Relaxed structures from a DFT study of interstitial Ar at the extrinsic stacking fault on (111) in Ge (Fd-3m)

They can include metastable forms, forms that only their symmetry keeps from distorting, and reference structures, such as a clean host or a free molecule. Many lattices were held, and may come from another functional. Learned potentials proposed many of the starting structures, and made any amorphous part.

A periodic cell with the fault and a point defect at one site (1 Ar and 168 Ge atoms), relaxed in r2SCAN:
169
Lattice="12.0491 -6.9566 0 0 13.9131 0 0 0 22.9983" pbc="T T T"
Ge 4.015 -0.066 0.04
Ge 8.153 -0.068 0.042
Ge 1.948 3.514 0.041
Ge 6.083 3.515 0.04
Ge 11.927 6.887 0.042
Ge 4.017 7.099 0.043
Ge 6.027 -3.475 2.453
Ge 10.04 -3.482 2.452
Ge 4.015 -0.02 2.482
Ge 8.056 -0.013 2.489
Ge 1.989 3.489 2.483
Ge 6.041 3.489 2.483
Ge 10.041 3.475 2.452
Ge 12.025 6.943 2.49
Ge 0.003 6.959 2.453
Ge 4.016 6.985 2.49
Ge 8.029 6.959 2.452
Ge 2.004 10.437 2.452
Ge 8.032 -4.637 3.271
Ge 12.038 -4.642 3.286
Ge 6.034 -1.164 3.286
Ge 10.06 -1.17 3.291
Ge 4.016 2.32 3.261
Ge 8.043 2.314 3.285
Ge 2.008 5.81 3.286
Ge 6.025 5.809 3.286
Ge 10.022 5.787 3.291
Ge 0 9.276 3.271
Ge 4.016 9.299 3.291
Ge 1.998 12.748 3.286
Ge 8.032 -4.638 5.727
Ge 12.043 -4.642 5.738
Ge 6.031 -1.161 5.738
Ge 10.052 -1.166 5.741
Ge 4.015 2.319 5.719
Ge 8.038 2.314 5.738
Ge 2.009 5.805 5.738
Ge 6.022 5.805 5.738
Ge 10.029 5.791 5.741
Ge -0.001 9.276 5.727
Ge 4.016 9.289 5.741
Ge 2.001 12.751 5.738
Ge 2.009 1.16 6.548
Ge 6.024 1.161 6.548
Ge 4.017 4.637 6.548
Ge 4.017 -2.31 6.558
Ge 8.04 -2.322 6.552
Ge 10.047 1.156 6.551
Ge 0.007 4.634 6.558
Ge 8.026 4.634 6.557
Ge 12.042 4.635 6.552
Ge 2.009 8.124 6.552
Ge 6.024 8.124 6.552
Ge 10.035 8.112 6.552
Ge 4.017 -2.316 9.032
Ge 8.037 -2.321 9.026
Ge 2.009 1.16 9.025
Ge 6.025 1.16 9.025
Ge 10.045 1.157 9.025
Ge 0.003 4.636 9.032
Ge 4.017 4.638 9.025
Ge 8.03 4.636 9.032
Ge 12.045 4.636 9.026
Ge 2.008 8.121 9.026
Ge 6.025 8.121 9.025
Ge 10.037 8.113 9.025
Ge 8.032 -4.638 9.846
Ge 12.045 -4.642 9.841
Ge 6.029 -1.161 9.841
Ge 10.042 -1.161 9.845
Ge 4.016 2.319 9.846
Ge 8.036 2.314 9.841
Ge 2.009 5.802 9.841
Ge 6.022 5.802 9.841
Ge 10.039 5.796 9.845
Ge -0.001 9.275 9.845
Ge 4.016 9.277 9.846
Ge 2.002 12.752 9.841
Ge 8.034 -4.638 12.294
Ge 12.042 -4.641 12.289
Ge 6.032 -1.165 12.289
Ge 10.041 -1.159 12.295
Ge 4.018 2.319 12.298
Ge 8.042 2.316 12.289
Ge 2.008 5.806 12.289
Ge 6.027 5.806 12.289
Ge 10.043 5.798 12.295
Ge 0.001 9.275 12.294
Ge 4.017 9.274 12.295
Ge 2.002 12.748 12.289
Ge 10.037 -3.477 13.113
Ge 0 -0.001 13.117
Ge 4.017 -0.014 13.091
Ge 8.034 -0.001 13.117
Ge 12.045 0.002 13.112
Ge 1.996 3.485 13.091
Ge 6.037 3.485 13.091
Ge 10.045 3.48 13.113
Ge 4.017 6.957 13.117
Ge 8.037 6.959 13.113
Ge 2.008 10.43 13.113
Ge 6.025 10.43 13.113
Ge 10.034 -3.475 15.589
Ge 4.017 -0.028 15.561
Ge 8.035 -0.002 15.596
Ge 12.042 0.004 15.589
Ge 1.985 3.491 15.561
Ge 6.049 3.491 15.561
Ge 10.048 3.481 15.589
Ge 4.017 6.958 15.596
Ge 8.04 6.96 15.589
Ge 12.048 6.955 15.595
Ge 2.008 10.426 15.589
Ge 6.025 10.427 15.589
Ge 4.017 2.319 16.271
Ge 8.033 -4.638 16.421
Ge 12.04 -4.634 16.405
Ge 6.028 -1.17 16.406
Ge 10.042 -1.16 16.421
Ge 8.044 2.322 16.405
Ge 2.001 5.804 16.405
Ge 6.034 5.805 16.405
Ge 10.041 5.797 16.421
Ge 0.001 9.275 16.421
Ge 4.017 9.276 16.422
Ge 2.007 12.743 16.405
Ge 4.016 2.319 18.682
Ge 8.032 -4.638 18.882
Ge 12.016 -4.641 18.86
Ge 6.043 -1.185 18.861
Ge 10.051 -1.166 18.882
Ge 8.064 2.315 18.86
Ge 1.995 5.827 18.86
Ge 6.037 5.827 18.86
Ge 10.029 5.79 18.881
Ge 0 9.275 18.882
Ge 4.016 9.288 18.882
Ge 1.988 12.727 18.86
Ge 4.016 -2.307 19.704
Ge 8.048 -2.327 19.7
Ge 1.945 1.123 19.65
Ge 6.087 1.124 19.651
Ge 10.056 1.151 19.7
Ge 0.01 4.632 19.703
Ge 8.023 4.632 19.703
Ge 12.034 4.629 19.7
Ge 4.016 4.711 19.651
Ge 2.008 8.134 19.7
Ge 6.025 8.134 19.7
Ge 10.026 8.107 19.7
Ar 4.014 2.323 21.341
Ge 8.052 -2.345 22.163
Ge 12.022 -2.303 22.171
Ge 1.845 1.067 22.232
Ge 6.184 1.068 22.233
Ge 10.073 1.157 22.162
Ge 12.029 4.611 22.162
Ge 8.057 4.653 22.17
Ge 4.015 4.828 22.233
Ge 1.994 8.148 22.163
Ge 6.038 8.148 22.163
Ge 10.007 8.113 22.162
Ge 4.016 11.566 22.171
Ge 6.039 -3.466 22.991
Ge 10.043 -3.495 22.99
Ge 10.039 3.462 22.989
Ge 0.016 6.965 22.99
Ge 8.017 6.964 22.99
Ge 1.994 10.447 22.99
